Relaxed structures: ZrNBr on HfSeS

In the stack, the two sheets are strained by up to about 3% to share a cell.

The stack (Br14Hf7N14S7Se7Zr14), relaxed in r2SCAN+rVV10:
63
Lattice="9.7007 0 0 4.8504 8.4011 0 0 0 26.9671" pbc="T T F"
Se 2.08 0.401 6.989
Se 8.314 1.601 6.989
Se 4.851 2.8 6.99
Se 11.087 4.001 6.991
Se 7.623 5.199 6.991
Se 4.157 6.4 6.99
Se 10.393 7.602 6.991
Hf 9.7 0 8.605
Hf 6.236 1.201 8.609
Hf 2.772 2.4 8.608
Hf 9.008 3.601 8.607
Hf 5.543 4.799 8.607
Hf 11.779 6 8.607
Hf 8.317 7.201 8.607
S 4.156 0.802 10.007
S 10.389 2 10
S 6.931 3.2 10.009
S 3.466 4.399 10.006
S 9.702 5.602 10.009
S 6.239 6.803 9.992
S 12.471 7.997 10
Br 7.934 0.577 13.424
Br 1.702 1.768 13.424
Br 5.158 2.97 13.414
Br 8.625 4.169 13.416
Br 12.085 5.374 13.419
Br 5.85 6.568 13.434
Br 9.319 7.767 13.418
Zr 5.853 0.971 15.394
Zr 9.317 2.171 15.395
Zr 3.08 3.37 15.393
Zr 6.546 4.571 15.395
Zr 10.01 5.771 15.393
Zr 13.475 6.971 15.397
Zr 7.239 8.171 15.396
N 0.31 0.171 15.827
N 3.776 1.37 15.827
N 7.238 2.571 15.827
N 10.703 3.771 15.827
N 4.467 4.969 15.828
N 7.933 6.17 15.827
N 11.396 7.372 15.827
N 5.853 0.97 17.549
N 9.318 2.17 17.55
N 3.081 3.37 17.549
N 6.546 4.571 17.549
N 10.011 5.771 17.549
N 13.476 6.971 17.55
N 7.239 8.171 17.549
Zr 0.31 0.17 17.983
Zr 3.775 1.37 17.982
Zr 7.239 2.571 17.982
Zr 10.704 3.771 17.982
Zr 4.468 4.969 17.983
Zr 7.933 6.171 17.982
Zr 11.396 7.371 17.982
Br 7.931 0.57 19.956
Br 1.696 1.77 19.956
Br 5.161 2.971 19.955
Br 8.625 4.17 19.955
Br 12.089 5.371 19.956
Br 5.854 6.57 19.956
Br 9.318 7.771 19.955
